Relaxed structures from a DFT study of C on Si's site near the interface of SiO2 on the polar faces of 4H-SiC

They can include metastable forms and reference structures, such as a clean host or a free molecule. Learned potentials proposed many of the starting structures, and made any amorphous part.

A periodic cell (C92H8O63Si119, charge +2), relaxed in r2SCAN:
282
Lattice="11.0972 0 0 -0.4268 11.089 0 -0.8096 0.6209 25.9901" pbc="T T T"
C 4.058 4.646 0.507
C 3.162 7.636 0.616
C 7.957 1.051 0.741
C 4.929 1.645 0.654
C 0.969 5.313 0.729
C 6.154 6.876 0.7
C 8.273 9.039 0.705
C 10.848 0.124 0.765
C 1.884 2.394 0.763
C 10.01 3.062 0.788
C 7.03 3.902 0.781
C 9.182 6.079 0.814
C 0.18 8.302 0.805
C 5.3 9.828 0.787
C 2.315 10.572 0.759
Si 3.624 2.911 1.232
Si 2.751 5.865 1.164
Si 6.593 2.187 1.347
Si 5.735 5.143 1.29
Si 7.85 7.333 1.348
Si 4.871 8.096 1.324
Si 1.893 8.83 1.336
Si 7.03 10.333 1.268
Si 1.457 0.673 1.376
Si 0.602 3.591 1.38
Si 8.736 4.33 1.387
Si -0.227 6.598 1.433
Si 9.98 9.512 1.374
Si 4.03 11.055 1.361
Si 9.631 1.376 1.494
C 2.751 5.859 3.131
C 6.594 2.167 3.243
C 3.62 2.913 3.169
C 5.729 5.127 3.201
C 7.875 7.334 3.24
C 4.877 8.086 3.22
C 1.905 8.819 3.236
C 7.033 10.325 3.198
C 4.035 11.05 3.248
C 1.469 0.682 3.264
C 9.601 1.403 3.336
C 0.618 3.625 3.266
C 8.735 4.373 3.268
C -0.222 6.587 3.294
C 9.999 9.535 3.264
Si 5.31 3.404 3.84
Si 2.341 4.141 3.816
Si 4.449 6.357 3.82
Si 1.496 7.086 3.848
Si 6.591 8.585 3.833
Si 6.171 0.444 3.858
Si 3.185 1.194 3.853
Si 0.211 1.911 3.915
Si 8.299 2.65 3.888
Si 10.445 4.859 3.889
Si 7.438 5.61 3.854
Si 9.581 7.819 3.887
Si 3.607 9.321 3.861
Si 0.618 10.04 3.876
Si 8.726 10.765 3.895
C 2.346 4.143 5.74
C 4.457 6.363 5.74
C 6.592 8.583 5.749
C 6.173 0.436 5.764
C 3.188 1.19 5.768
C 0.205 1.914 5.798
C 8.3 2.653 5.78
C 5.316 3.402 5.753
C 10.445 4.867 5.779
C 7.445 5.616 5.76
C 1.493 7.089 5.758
C 9.585 7.824 5.783
C 3.61 9.32 5.77
C 0.622 10.045 5.785
C 8.727 10.773 5.788
Si 1.485 0.686 6.398
Si 9.585 1.417 6.379
Si 6.588 2.161 6.373
Si 3.616 2.912 6.382
Si 0.643 3.646 6.376
Si 8.731 4.383 6.377
Si 5.733 5.132 6.364
Si 2.765 5.861 6.378
Si -0.217 6.594 6.375
Si 7.867 7.347 6.369
Si 4.888 8.085 6.372
Si 1.909 8.814 6.386
Si 10.01 9.548 6.4
Si 7.019 10.297 6.391
Si 4.041 11.044 6.386
C 1.486 0.689 8.3
C 9.586 1.418 8.264
C 6.586 2.156 8.27
C 3.62 2.907 8.295
C 0.651 3.647 8.265
C 8.736 4.386 8.274
C 5.734 5.138 8.267
C 2.766 5.862 8.291
C -0.214 6.6 8.269
C 7.865 7.358 8.269
C 4.894 8.088 8.294
C 1.911 8.816 8.292
C 10.01 9.555 8.306
C 7.022 10.307 8.307
C 4.042 11.042 8.303
Si 6.999 3.885 8.848
Si 7.884 0.957 8.898
Si 4.889 1.677 8.937
Si 1.917 2.421 8.922
Si 10.047 3.133 8.852
Si 4.041 4.629 8.922
Si 1.059 5.363 8.906
Si 9.162 6.141 8.856
Si 6.173 6.854 8.906
Si 3.189 7.585 8.914
Si 0.203 8.319 8.904
Si 8.296 9.069 8.917
Si 5.318 9.812 8.917
Si 2.336 10.542 8.914
Si -0.656 11.29 8.904
C 10.06 3.122 10.725
C 6.991 3.879 10.713
C 9.153 6.156 10.733
C 7.891 0.971 10.823
C 1.919 2.426 10.839
C 4.05 4.628 10.844
C 1.062 5.355 10.821
C 6.173 6.857 10.841
C 3.195 7.588 10.843
C 0.198 8.313 10.808
C 2.337 10.54 10.816
C -0.658 11.296 10.807
C 4.89 1.673 10.885
C 8.285 9.082 10.869
C 5.331 9.818 10.875
Si 8.738 4.375 11.131
Si 1.484 0.696 11.411
Si 9.608 1.454 11.445
Si 5.775 5.108 11.421
Si -0.238 6.569 11.397
Si 4.898 8.085 11.425
Si 1.898 8.821 11.427
Si 10.03 9.569 11.391
Si 7.034 10.355 11.378
Si 6.608 2.2 11.455
Si 3.607 2.92 11.509
Si 0.617 3.636 11.458
Si 2.768 5.85 11.457
Si 7.873 7.333 11.471
Si 4.021 11.027 11.478
C 8.759 4.319 12.859
O 7.082 10.626 13.185
C 1.494 0.681 13.273
C 5.832 5.089 13.313
C -0.229 6.506 13.294
C 1.869 8.807 13.313
C 9.992 9.568 13.264
C 6.631 2.201 13.415
C 0.574 3.618 13.415
C 2.778 5.842 13.366
C 7.996 7.197 13.45
C 4.862 8.023 13.43
C 4.061 10.976 13.412
C 9.599 1.444 13.455
C 3.594 2.926 13.485
Si 8.385 2.866 13.925
Si 10.222 4.774 13.877
Si 7.669 5.369 13.88
Si 1.449 7.063 13.919
Si 9.721 7.795 13.851
Si 0.61 10.071 13.908
Si 8.739 10.797 13.906
Si 6.161 0.502 13.972
Si 3.174 1.159 13.979
Si 0.251 1.88 14.014
Si 5.348 3.425 14.007
Si 4.507 6.218 13.968
C 6.068 8.187 14.05
Si 2.239 4.184 14.071
Si 3.499 9.262 14.09
C 7.226 8.071 14.582
C 8.759 4.359 15.198
H 1.282 7.143 15.361
O 9.711 7.948 15.478
O 0.634 10.237 15.55
O 8.467 10.39 15.461
O 2.98 0.992 15.599
O 5.512 3.63 15.635
O 4.727 6.144 15.586
O 5.754 11.351 15.552
O 0.465 1.688 15.667
O 1.973 4.482 15.675
O 3.324 8.93 15.682
Si 8.416 8.816 15.925
Si 1.543 0.558 16.25
H 8.744 4.383 16.284
Si 5.157 4.91 16.575
Si 6.239 0.627 17.149
Si 2.359 5.113 17.137
O 2.379 6.735 17.123
H 10.474 1.851 17.211
Si 3.049 8.215 17.157
O 7.467 1.658 17.29
O 3.845 4.557 17.435
O 8.354 8.721 17.491
O 4.888 1.363 17.671
O 6.247 5.316 17.682
O 1.675 0.437 17.838
O 4.524 8.089 17.789
O 6.028 10.281 17.873
O 10.012 1.459 17.961
O 2.099 9.127 18.084
O 1.472 4.528 18.346
Si 8.592 2.079 18.386
O 8.694 3.704 18.469
O 8.886 6.397 18.662
Si 5.514 8.974 18.707
Si 8.27 7.879 18.883
Si 1.471 10.346 18.964
Si 4.572 2.141 19.08
O 3.024 2.569 19.24
O 6.682 7.963 19.181
O 5.544 3.39 19.289
Si 5.888 4.965 19.28
Si 8.7 4.99 19.467
O 0.033 10.047 19.6
Si 1.899 3.644 19.666
O 8.124 1.393 19.768
H 4.815 5.798 19.809
O 4.737 9.479 20.003
O 9.044 8.608 20.068
O 4.997 1.092 20.219
O 0.561 2.908 20.204
O 7.239 5.127 20.153
O 2.462 10.691 20.208
O 9.836 4.79 20.581
Si 10.056 9.665 20.747
Si 4.024 10.744 20.693
O 2.445 4.6 20.881
Si 8.643 1.123 21.276
Si -0.497 3.535 21.283
O 9.199 10.921 21.29
O 9.524 2.42 21.702
O 1.05 6.656 21.733
O -0.275 8.957 21.979
O 7.329 0.923 22.212
Si 1.652 5.212 22.173
O 4.502 10.678 22.231
O 0.411 4.176 22.482
Si 0.192 7.611 22.722
Si 5.609 11.523 23.084
O 9.967 6.777 23.189
O 2.521 5.494 23.509
O 5.21 1.572 23.841
O 1.143 7.942 23.998
O 8.825 4.47 24.106
O 4.126 3.711 24.234
O 9.76 2.045 24.316
O 5.074 6.003 24.311
O 3.934 8.197 24.264
O 6.68 8.252 24.282
O 2.386 10.135 24.334
O 8.703 10.389 24.334
O 6.15 10.653 24.317
O -0.005 11.246 24.333
O 2.612 1.605 24.374
Si 9.589 5.884 24.474
Si 3.677 5.184 24.607
Si 2.434 8.574 24.747
Si 4.07 2.216 24.758
Si 5.317 7.526 24.817
Si 7.315 9.677 24.839
Si 1.495 11.335 24.903
Si 9.629 11.639 24.886
Si 8.792 3.132 25.048
O 7.442 2.148 25.333
O -0.091 5.68 25.288
O 8.556 6.782 25.357
H 0.993 3.027 25.657
H 6.252 4.51 25.676
H -0.649 8.874 25.699
H 4.457 10.462 25.684

A periodic cell (C92H8O63Si119, charge +2), relaxed in r2SCAN:
282
Lattice="11.0972 0 0 -0.4268 11.089 0 -0.8096 0.6209 25.9901" pbc="T T T"
C 4.047 4.631 0.51
C 4.916 1.629 0.642
C 3.157 7.621 0.637
C 7.941 1.035 0.739
C 0.954 5.295 0.729
C 6.142 6.859 0.707
C 8.26 9.023 0.705
C 10.834 0.106 0.76
C 1.869 2.375 0.757
C 9.995 3.043 0.782
C 7.014 3.884 0.783
C 9.165 6.06 0.816
C 0.166 8.283 0.807
C 5.288 9.809 0.782
C 2.302 10.553 0.755
Si 3.609 2.893 1.226
Si 2.737 5.848 1.167
Si 6.576 2.169 1.346
Si 5.721 5.126 1.296
Si 4.861 8.08 1.334
Si 1.879 8.813 1.341
Si 7.015 10.315 1.266
Si 1.443 0.654 1.372
Si 0.587 3.571 1.376
Si 8.719 4.31 1.386
Si -0.244 6.579 1.432
Si 7.837 7.316 1.351
Si 9.966 9.494 1.374
Si 4.016 11.037 1.354
Si 9.615 1.357 1.49
C 2.729 5.836 3.13
C 6.57 2.144 3.24
C 3.599 2.89 3.164
C 5.707 5.106 3.202
C 7.853 7.312 3.24
C 4.857 8.066 3.224
C 1.883 8.799 3.237
C 7.01 10.303 3.196
C 4.013 11.028 3.242
C 1.447 0.66 3.26
C 9.579 1.379 3.331
C 0.597 3.6 3.262
C 8.713 4.349 3.265
C -0.244 6.564 3.292
C 9.977 9.514 3.262
Si 3.163 1.17 3.85
Si 5.286 3.381 3.839
Si 2.318 4.117 3.813
Si 4.426 6.335 3.821
Si 1.474 7.064 3.846
Si 6.568 8.563 3.836
Si 6.147 0.421 3.856
Si 0.188 1.887 3.911
Si 8.275 2.624 3.883
Si 10.423 4.835 3.885
Si 7.416 5.587 3.852
Si 9.558 7.796 3.885
Si 3.584 9.3 3.862
Si 0.595 10.019 3.875
Si 8.702 10.742 3.892
C 2.317 4.116 5.735
C 4.428 6.337 5.738
C 6.562 8.556 5.749
C 6.142 0.409 5.762
C 3.159 1.163 5.766
C 0.175 1.886 5.795
C 8.27 2.623 5.772
C 5.286 3.376 5.751
C 10.418 4.839 5.772
C 7.416 5.588 5.755
C 1.467 7.064 5.751
C 9.556 7.798 5.779
C 3.58 9.295 5.769
C 0.591 10.021 5.781
C 8.695 10.745 5.784
Si 1.455 0.659 6.396
Si 9.553 1.387 6.374
Si 6.558 2.132 6.37
Si 3.585 2.885 6.38
Si 0.615 3.617 6.371
Si 8.702 4.352 6.365
Si 5.702 5.107 6.362
Si 2.735 5.833 6.375
Si -0.243 6.568 6.364
Si 7.836 7.319 6.365
Si 4.856 8.059 6.375
Si 1.877 8.79 6.382
Si 9.978 9.521 6.395
Si 6.986 10.269 6.39
Si 4.009 11.016 6.388
C 1.449 0.659 8.301
C 9.548 1.383 8.258
C 6.549 2.125 8.266
C 3.582 2.878 8.294
C 0.617 3.614 8.26
C 8.703 4.348 8.254
C 5.696 5.112 8.262
C 2.729 5.83 8.284
C -0.242 6.57 8.251
C 7.83 7.324 8.262
C 4.851 8.058 8.296
C 1.868 8.791 8.285
C 9.971 9.524 8.3
C 6.98 10.274 8.303
C 4.003 11.011 8.307
Si 10.012 3.098 8.84
Si 6.963 3.858 8.833
Si 9.136 6.1 8.825
Si 7.845 0.92 8.895
Si 4.849 1.647 8.935
Si 1.88 2.389 8.923
Si 4.003 4.599 8.92
Si 1.023 5.331 8.899
Si 6.132 6.828 8.911
Si 3.138 7.554 8.91
Si 0.162 8.287 8.895
Si 8.254 9.037 8.906
Si 5.276 9.779 8.928
Si 2.296 10.511 8.917
Si -0.695 11.258 8.897
C 10.026 3.08 10.71
C 6.955 3.855 10.692
C 9.14 6.099 10.682
C 7.845 0.926 10.822
C 4.007 4.596 10.844
C 1.02 5.318 10.815
C 6.131 6.839 10.847
C 3.116 7.554 10.82
C 0.142 8.28 10.802
C 2.288 10.509 10.828
C -0.705 11.26 10.804
C 4.845 1.644 10.879
C 1.875 2.388 10.853
C 8.237 9.039 10.855
C 5.277 9.782 10.887
Si 8.706 4.336 11.104
Si 1.431 0.658 11.412
Si 9.561 1.421 11.435
Si 6.567 2.18 11.428
Si 5.739 5.091 11.406
Si -0.277 6.532 11.394
Si 7.877 7.263 11.411
Si 1.833 8.789 11.428
Si 9.966 9.531 11.368
Si 6.981 10.304 11.384
Si 3.565 2.887 11.514
Si 0.574 3.606 11.456
Si 2.719 5.819 11.453
Si 4.803 8.046 11.463
Si 3.978 11.001 11.485
C 8.736 4.277 12.831
C 9.89 9.545 13.246
O 7.049 10.66 13.233
C 1.42 0.645 13.308
C 5.791 5.103 13.288
C -0.26 6.481 13.3
C 8.08 7.109 13.344
C 1.738 8.8 13.347
C 9.557 1.426 13.442
C 6.582 2.211 13.356
C 0.539 3.596 13.425
C 2.727 5.805 13.358
C 4.576 8.041 13.37
C 4.004 10.968 13.422
C 3.541 2.889 13.517
Si 7.645 5.331 13.838
C 7.029 7.895 13.837
Si 0.479 10.038 13.833
Si 6.108 0.53 13.944
Si 8.338 2.844 13.893
Si 10.18 4.749 13.864
Si 4.458 6.263 13.931
Si 1.405 7.017 13.926
Si 9.682 7.766 13.866
C 5.887 8.277 13.876
Si 8.67 10.794 13.908
Si 3.12 1.108 13.993
Si 0.19 1.876 14.009
Si 5.312 3.432 13.973
Si 2.206 4.169 14.079
Si 3.391 9.246 14.08
C 8.715 4.332 15.169
H 1.274 7.084 15.378
O 6.184 0.496 15.531
O 9.786 8 15.489
O 8.657 10.459 15.518
O 2.854 0.763 15.601
O 5.521 3.63 15.593
O 4.716 6.153 15.552
O 0.428 1.692 15.679
O 1.985 4.479 15.696
O 3.222 8.987 15.695
O 0.199 10.183 15.699
Si 9.739 9.442 16.2
Si 1.426 0.56 16.327
H 8.684 4.367 16.253
Si 5.188 4.923 16.517
Si 6.276 0.886 17.104
Si 2.429 5.128 17.135
O 2.508 6.748 17.145
H -0.583 2.073 17.244
Si 3.115 8.257 17.165
O 7.504 1.909 17.291
O 3.908 4.546 17.423
O 6.314 5.326 17.59
O 4.927 1.606 17.657
O 9.492 9.168 17.735
O 4.617 8.284 17.755
O 6.117 10.541 17.774
O 10.042 1.583 17.927
O 1.193 11.48 17.893
O 2.065 9.085 18.084
Si 8.647 2.252 18.394
O 1.539 4.563 18.354
O 8.83 3.872 18.461
Si 5.757 9.155 18.511
O 9.184 6.601 18.597
O 7.109 8.268 18.569
Si 8.708 8.146 18.786
Si 1.569 10.314 19.024
Si 4.661 2.285 19.129
Si 5.993 5.113 19.21
O 3.097 2.64 19.346
O 5.604 3.555 19.41
Si 8.854 5.207 19.401
Si 1.954 3.726 19.705
H 4.945 6.014 19.684
O 8.197 1.535 19.768
O 0.209 10.086 19.831
O 7.366 5.4 20.012
O 5.167 9.559 19.953
O 2.739 10.631 20.092
O 5.157 1.157 20.164
O 0.602 3.003 20.229
O 9.108 8.701 20.233
O 9.926 4.949 20.57
Si 4.29 10.758 20.6
O 2.473 4.726 20.892
Si -0.968 9.77 20.901
Si 8.697 1.26 21.289
Si -0.46 3.669 21.283
O 9.285 11.08 21.324
O 9.536 2.584 21.707
O 1.057 6.768 21.768
O 7.391 1.026 22.229
Si 1.675 5.322 22.188
O -0.292 9.057 22.175
O 4.644 10.695 22.167
O 0.442 4.281 22.496
Si 0.17 7.652 22.802
Si 5.674 11.572 23.079
O 9.951 6.778 23.204
O 2.547 5.575 23.521
O 5.205 1.582 23.816
O 8.812 4.453 24.1
O 1.11 7.913 24.096
O 4.068 3.704 24.215
O 9.731 2.017 24.304
O 5.09 5.983 24.328
O 3.92 8.169 24.276
O 6.657 8.259 24.281
O 2.379 10.108 24.33
O 8.715 10.352 24.337
O 6.186 10.687 24.312
O -0.01 11.244 24.328
O 2.612 1.575 24.363
Si 9.569 5.868 24.478
Si 3.678 5.186 24.617
Si 4.059 2.207 24.743
Si 5.311 7.512 24.827
Si 2.429 8.556 24.779
Si 7.313 9.67 24.841
Si 1.49 11.312 24.899
Si 9.621 11.618 24.883
Si 8.776 3.114 25.042
O 7.418 2.141 25.331
O -0.114 5.654 25.291
O 8.528 6.761 25.357
H 0.978 3.006 25.652
H 6.235 4.494 25.678
H -0.663 8.858 25.701
H 4.446 10.439 25.678

A periodic cell (C92H8O63Si119, charge +1, net moment 1 μB), relaxed in r2SCAN:
282
Lattice="11.0972 0 0 -0.4268 11.089 0 -0.8096 0.6209 25.9901" pbc="T T T"
C 4.061 4.638 0.503
C 4.931 1.638 0.647
C 3.169 7.629 0.621
C 7.961 1.044 0.734
C 0.973 5.305 0.725
C 6.157 6.867 0.697
C 8.276 9.031 0.699
C 10.852 0.115 0.76
C 1.886 2.385 0.758
C 10.014 3.054 0.782
C 7.033 3.894 0.775
C 9.185 6.071 0.81
C 0.184 8.293 0.8
C 5.304 9.82 0.781
C 2.318 10.563 0.755
Si 3.626 2.903 1.23
Si 2.755 5.857 1.164
Si 6.596 2.179 1.342
Si 5.738 5.134 1.288
Si 7.854 7.325 1.345
Si 4.877 8.089 1.326
Si 1.897 8.822 1.337
Si 7.034 10.325 1.265
Si 1.46 0.664 1.374
Si 0.606 3.582 1.377
Si 8.738 4.321 1.383
Si -0.224 6.589 1.43
Si 9.984 9.503 1.371
Si 4.033 11.046 1.358
Si 9.634 1.368 1.489
C 2.753 5.848 3.125
C 6.596 2.155 3.234
C 3.621 2.903 3.163
C 5.73 5.117 3.194
C 7.877 7.324 3.233
C 4.879 8.077 3.216
C 1.907 8.809 3.231
C 7.036 10.316 3.191
C 4.036 11.04 3.241
C 1.471 0.672 3.26
C 9.604 1.392 3.328
C 0.622 3.614 3.26
C 8.737 4.361 3.26
C -0.219 6.577 3.287
C 10.002 9.525 3.258
Si 5.312 3.392 3.837
Si 2.343 4.131 3.816
Si 7.44 5.599 3.849
Si 4.45 6.347 3.82
Si 1.5 7.077 3.846
Si 6.593 8.575 3.832
Si 6.173 0.433 3.855
Si 3.187 1.183 3.853
Si 0.214 1.9 3.914
Si 8.301 2.637 3.882
Si 10.448 4.848 3.885
Si 9.583 7.808 3.883
Si 3.608 9.311 3.861
Si 0.621 10.03 3.876
Si 8.728 10.755 3.892
C 5.316 3.388 5.744
C 2.348 4.133 5.736
C 7.445 5.603 5.748
C 4.458 6.351 5.733
C 1.498 7.079 5.749
C 6.592 8.571 5.74
C 6.173 0.423 5.756
C 3.189 1.177 5.764
C 0.206 1.902 5.793
C 8.3 2.637 5.768
C 10.447 4.855 5.769
C 9.587 7.812 5.772
C 3.61 9.309 5.764
C 0.624 10.033 5.779
C 8.727 10.76 5.78
Si 1.486 0.673 6.4
Si 9.585 1.402 6.377
Si 6.589 2.146 6.37
Si 3.617 2.899 6.383
Si 0.645 3.635 6.375
Si 8.731 4.366 6.365
Si 5.733 5.119 6.358
Si 2.767 5.852 6.382
Si -0.212 6.584 6.366
Si 7.867 7.334 6.363
Si 4.888 8.075 6.373
Si 1.911 8.802 6.391
Si 10.012 9.535 6.397
Si 7.018 10.284 6.39
Si 4.042 11.03 6.39
C 8.735 4.364 8.248
C -0.206 6.59 8.247
C 1.486 0.676 8.297
C 9.586 1.401 8.256
C 6.584 2.139 8.261
C 3.619 2.893 8.29
C 0.651 3.636 8.259
C 5.73 5.122 8.25
C 2.766 5.853 8.291
C 7.865 7.342 8.251
C 4.892 8.076 8.283
C 1.912 8.802 8.293
C 10.013 9.541 8.294
C 7.019 10.292 8.296
C 4.042 11.025 8.302
Si 10.047 3.117 8.844
Si 6.997 3.871 8.836
Si 9.171 6.117 8.821
Si 7.883 0.938 8.897
Si 4.886 1.661 8.938
Si 1.915 2.408 8.924
Si 4.038 4.616 8.921
Si 1.058 5.355 8.911
Si 6.165 6.839 8.896
Si 3.197 7.575 8.934
Si 0.202 8.305 8.905
Si 8.297 9.056 8.906
Si 5.318 9.793 8.929
Si 2.336 10.528 8.921
Si -0.657 11.274 8.905
C 10.06 3.104 10.709
C 6.987 3.863 10.693
C 9.172 6.119 10.669
C 7.889 0.95 10.817
C 1.912 2.413 10.836
C 4.04 4.614 10.836
C 1.056 5.351 10.824
C 6.165 6.835 10.803
C 0.193 8.3 10.805
C 8.286 9.063 10.835
C 2.334 10.527 10.818
C -0.663 11.279 10.804
C 4.884 1.656 10.877
C 3.21 7.582 10.861
C 5.333 9.798 10.881
Si 8.738 4.36 11.109
Si 1.478 0.68 11.415
Si 9.604 1.442 11.443
Si 6.605 2.186 11.444
Si 5.77 5.097 11.405
Si -0.256 6.561 11.41
Si 7.881 7.289 11.388
Si 1.896 8.805 11.438
Si 10.017 9.549 11.397
Si 7.037 10.329 11.385
Si 3.601 2.906 11.508
Si 0.61 3.629 11.458
Si 2.764 5.846 11.464
Si 4.929 8.063 11.507
Si 4.021 11.008 11.487
C 8.75 4.299 12.834
C 8.052 7.084 13.206
O 7.083 10.604 13.19
C 1.48 0.669 13.275
C 5.809 5.074 13.292
C -0.275 6.528 13.319
C 1.843 8.802 13.317
C 9.961 9.56 13.27
C 9.59 1.446 13.437
C 6.621 2.188 13.385
C 0.562 3.619 13.413
C 2.763 5.843 13.365
C 4.05 10.961 13.418
C 3.58 2.913 13.479
C 4.872 8.034 13.488
Si 7.639 5.389 13.822
Si 8.368 2.866 13.903
Si 10.196 4.783 13.865
Si 1.416 7.063 13.921
Si 9.582 7.8 13.864
Si 0.583 10.053 13.907
Si 8.735 10.805 13.912
Si 6.151 0.492 13.964
Si 3.164 1.142 13.98
Si 0.238 1.877 14.007
Si 5.339 3.413 13.985
Si 4.509 6.239 13.955
Si 2.232 4.185 14.062
Si 3.497 9.218 14.089
C 5.967 8.313 14.384
C 8.724 4.377 15.166
C 6.746 8.469 15.325
H 1.264 7.138 15.368
O 9.467 7.954 15.485
O 8.523 10.493 15.489
O 6.163 0.394 15.556
O 2.96 0.983 15.604
O 5.512 3.595 15.616
O 4.681 6.087 15.577
O 0.608 10.224 15.551
O 0.446 1.677 15.665
O 1.968 4.47 15.673
O 3.266 8.944 15.695
Si 8.338 8.963 16.083
Si 1.522 0.542 16.245
H 8.701 4.414 16.251
Si 5.147 4.872 16.553
Si 6.235 0.714 17.147
H 10.442 1.841 17.148
Si 2.37 5.101 17.126
O 2.403 6.72 17.132
Si 3.033 8.218 17.155
O 7.461 1.743 17.317
O 3.845 4.513 17.435
O 8.627 8.955 17.65
O 4.888 1.436 17.702
O 6.242 5.283 17.658
O 4.504 8.14 17.802
O 6.039 10.354 17.843
O 1.23 11.503 17.838
O 10.02 1.526 17.958
O 2.053 9.089 18.1
O 1.469 4.535 18.341
Si 8.606 2.146 18.392
O 8.712 3.771 18.489
O 8.931 6.485 18.678
Si 5.539 9.029 18.655
Si 8.35 7.984 18.919
Si 1.459 10.327 18.966
Si 4.56 2.189 19.117
O 6.738 8.028 19.062
O 3 2.577 19.28
Si 5.882 5.014 19.264
O 5.509 3.448 19.379
Si 8.706 5.073 19.465
O 0.033 10.045 19.647
Si 1.88 3.668 19.67
O 8.153 1.447 19.776
H 4.821 5.885 19.758
O 4.816 9.525 19.992
O 7.235 5.211 20.129
O 4.986 1.125 20.245
O 0.532 2.955 20.219
O 9.021 8.616 20.228
O 2.486 10.669 20.188
O 9.822 4.859 20.605
Si 4.044 10.754 20.679
Si 10.064 9.7 20.812
O 2.43 4.635 20.879
Si 8.652 1.173 21.287
Si -0.518 3.596 21.294
O 9.231 10.989 21.325
O 9.501 2.487 21.728
O 1.055 6.7 21.744
O -0.253 9.015 22.053
O 7.332 0.944 22.211
Si 1.649 5.248 22.173
O 4.508 10.679 22.226
O 0.4 4.225 22.493
Si 0.193 7.637 22.747
Si 5.614 11.527 23.075
O 9.968 6.792 23.196
O 2.528 5.514 23.506
O 5.214 1.571 23.842
O 1.142 7.93 24.033
O 8.832 4.466 24.1
O 4.109 3.706 24.224
O 9.768 2.037 24.315
O 5.08 5.994 24.31
O 3.937 8.187 24.265
O 6.681 8.247 24.278
O 2.392 10.125 24.333
O 8.707 10.381 24.331
O 6.157 10.651 24.305
O -0.001 11.236 24.331
O 2.614 1.593 24.369
Si 9.593 5.881 24.47
Si 3.677 5.182 24.604
Si 4.069 2.211 24.753
Si 5.321 7.517 24.817
Si 2.441 8.567 24.758
Si 7.317 9.673 24.833
Si 1.498 11.324 24.901
Si 9.633 11.63 24.883
Si 8.799 3.126 25.043
O 7.447 2.143 25.325
O -0.089 5.67 25.284
O 8.556 6.774 25.353
H 0.996 3.017 25.652
H 6.254 4.502 25.67
H -0.645 8.867 25.695
H 4.461 10.453 25.678
